Relaxed crystal structures

YGa3N4 (P63/mmc), relaxed in r2SCAN:
{"group": "P6_3/mmc", "cell": {"a": 7.03, "c": 4.73}, "sites": [["Y", "2c", "1/3", "2/3", 0.25], ["Ga", "6h", 0.8404, 0.6808, 0.25], ["N", "2d", "1/3", "2/3", 0.75], ["N", "6h", 0.1539, 0.3078, 0.25]]}

YGa3N4 (I-42m), relaxed in r2SCAN:
{"group": "I-42m", "cell": {"a": 4.738, "c": 9.165}, "sites": [["Y", "2b", 0, 0, 0.5], ["Ga", "2a", 0, 0, 0], ["Ga", "4d", 0, 0.5, 0.25], ["N", "8i", 0.2254, 0.2254, 0.1354]]}

LaGa3N4 (I-42m), no spin, relaxed in r2SCAN:
{"group": "I-42m", "cell": {"a": 4.914, "c": 8.908}, "sites": [["La", "2b", 0, 0, 0.5], ["Ga", "2a", 0, 0, 0], ["Ga", "4d", 0, 0.5, 0.25], ["N", "8i", 0.2137, 0.2137, 0.142]]}

YGa3N4 (Cmc21), relaxed in r2SCAN:
{"group": "Cmc2_1", "cell": {"a": 3.263, "b": 23.457, "c": 5.193}, "sites": [["Ga", "4a", 0, 0.0407, -0.0049], ["N", "4a", 0, 0.0373, 0.3717], ["Ga", "4a", 0, 0.5762, 0.4918], ["N", "4a", 0, 0.5797, 0.8702], ["Ga", "4a", 0, 0.6571, 0], ["N", "4a", 0, 0.6522, 0.369], ["Y", "4a", 0, 0.2108, 0.4694], ["N", "4a", 0, 0.2078, 0.925]]}

YGa3N4 (Cmc21), relaxed in r2SCAN:
{"group": "Cmc2_1", "cell": {"a": 3.265, "b": 116.884, "c": 5.144}, "sites": [["Ga", "4a", 0, 0.0078, 0.9942], ["N", "4a", 0, 0.008, 0.3737], ["Ga", "4a", 0, 0.5156, 0.4942], ["N", "4a", 0, 0.5155, 0.8737], ["Ga", "4a", 0, 0.5313, 0.9942], ["N", "4a", 0, 0.5314, 0.3737], ["Ga", "4a", 0, 0.039, 0.4942], ["N", "4a", 0, 0.0389, 0.8737], ["Ga", "4a", 0, 0.0547, 0.9942], ["N", "4a", 0, 0.0548, 0.3737], ["Ga", "4a", 0, 0.5624, 0.4942], ["N", "4a", 0, 0.5623, 0.8737], ["Ga", "4a", 0, 0.5781, 0.9942], ["N", "4a", 0, 0.5782, 0.3737], ["Ga", "4a", 0, 0.0858, 0.4941], ["N", "4a", 0, 0.0857, 0.8737], ["Ga", "4a", 0, 0.1015, 0.9942], ["N", "4a", 0, 0.1015, 0.3736], ["Ga", "4a", 0, 0.6091, 0.494], ["N", "4a", 0, 0.6092, 0.8736], ["Ga", "4a", 0, 0.625, 0.9943], ["N", "4a", 0, 0.6249, 0.3735], ["Ga", "4a", 0, 0.1325, 0.4934], ["N", "4a", 0, 0.1327, 0.8733], ["Ga", "4a", 0, 0.1486, 0.995], ["N", "4a", 0, 0.1481, 0.3729], ["Ga", "4a", 0, 0.6559, 0.4902], ["N", "4a", 0, 0.6565, 0.871], ["Ga", "4a", 0, 0.672, 0.0017], ["N", "4a", 0, 0.671, 0.3698], ["Y", "4a", 0, 0.183, 0.4683], ["N", "4a", 0, 0.1826, 0.93], ["Y", "4a", 0, 0.6983, 0.9706], ["N", "4a", 0, 0.6986, 0.4283], ["Y", "4a", 0, 0.2129, 0.4662], ["N", "4a", 0, 0.2127, 0.9362], ["Y", "4a", 0, 0.7278, 0.9684], ["N", "4a", 0, 0.728, 0.4328], ["Y", "4a", 0, 0.2426, 0.4677], ["N", "4a", 0, 0.2425, 0.9341]]}

YGa3N4 (Pmn21), relaxed in r2SCAN:
{"group": "Pmn2_1", "cell": {"a": 3.322, "b": 11.832, "c": 5.174}, "sites": [["Ga", "2a", 0, 0.0416, -0.0049], ["N", "2a", 0, 0.0302, 0.3735], ["Ga", "2a", 0, 0.1859, 0.4947], ["N", "2a", 0, 0.1992, 0.8727], ["Ga", "2a", 0, 0.7281, 0.5], ["N", "2a", 0, 0.7438, 0.8728], ["Y", "2a", 0, 0.5593, 0.9911], ["N", "2a", 0, 0.5619, 0.4392]]}

YGa3N4 (P63mc), relaxed in r2SCAN:
{"group": "P6_3mc", "cell": {"a": 6.716, "c": 5.29}, "sites": [["Y", "2b", "1/3", "2/3", 0], ["Ga", "6c", 0.1592, 0.8408, 0.4874], ["N", "2b", "1/3", "2/3", 0.5613], ["N", "6c", 0.1522, 0.8478, 0.1209]]}

YGa3N4 (Pmn21), relaxed in r2SCAN:
{"group": "Pmn2_1", "cell": {"a": 3.177, "b": 11.86, "c": 5.083}, "sites": [["Ga", "2a", 0, 0.0439, -0.0046], ["N", "2a", 0, 0.0362, 0.3759], ["Ga", "2a", 0, 0.1881, 0.5], ["N", "2a", 0, 0.1987, 0.8798], ["Ga", "2a", 0, 0.7091, 0.4986], ["N", "2a", 0, 0.721, 0.889], ["Y", "2a", 0, 0.4311, 0.471], ["N", "2a", 0, 0.4315, 0.9567]]}

YGa3N4 (P3m1), relaxed in r2SCAN:
{"group": "P3m1", "cell": {"a": 3.272, "c": 21.422}, "sites": [["N", "1a", 0, 0, 0], ["Y", "1c", "2/3", "1/3", 0.087], ["N", "1b", "1/3", "2/3", 0.1397], ["Y", "1a", 0, 0, 0.2264], ["N", "1c", "2/3", "1/3", 0.2752], ["Ga", "1c", "2/3", "1/3", 0.3638], ["N", "1b", "1/3", "2/3", 0.3946], ["Ga", "1b", "1/3", "2/3", 0.4841], ["N", "1c", "2/3", "1/3", 0.5148], ["Ga", "1c", "2/3", "1/3", 0.6043], ["N", "1b", "1/3", "2/3", 0.6349], ["Ga", "1b", "1/3", "2/3", 0.7245], ["N", "1c", "2/3", "1/3", 0.7551], ["Ga", "1c", "2/3", "1/3", 0.8447], ["N", "1b", "1/3", "2/3", 0.8753], ["Ga", "1b", "1/3", "2/3", 0.9647]]}

YGa3N4 (Pca21), relaxed in r2SCAN:
{"group": "Pca2_1", "cell": {"a": 5.506, "b": 28.358, "c": 5.141}, "sites": [["Y", "4a", 0.0376, 0.0408, 0], ["Y", "4a", 0.0398, 0.8785, 0.0023], ["Ga", "4a", 0.0782, 0.1901, 0.03], ["Ga", "4a", 0.0792, 0.7527, 0.0287], ["Ga", "4a", 0.082, 0.3026, 0.0293], ["Ga", "4a", 0.083, 0.4155, 0.0293], ["Ga", "4a", 0.0831, 0.528, 0.0294], ["Ga", "4a", 0.0827, 0.6405, 0.0294], ["N", "4a", 0.0405, 0.8775, 0.4701], ["N", "4a", 0.0452, 0.0401, 0.4731], ["N", "4a", 0.0832, 0.4157, 0.4076], ["N", "4a", 0.0831, 0.5282, 0.4076], ["N", "4a", 0.0835, 0.6409, 0.4077], ["N", "4a", 0.0845, 0.3036, 0.4073], ["N", "4a", 0.0881, 0.7539, 0.4065], ["N", "4a", 0.0928, 0.1933, 0.4041]]}
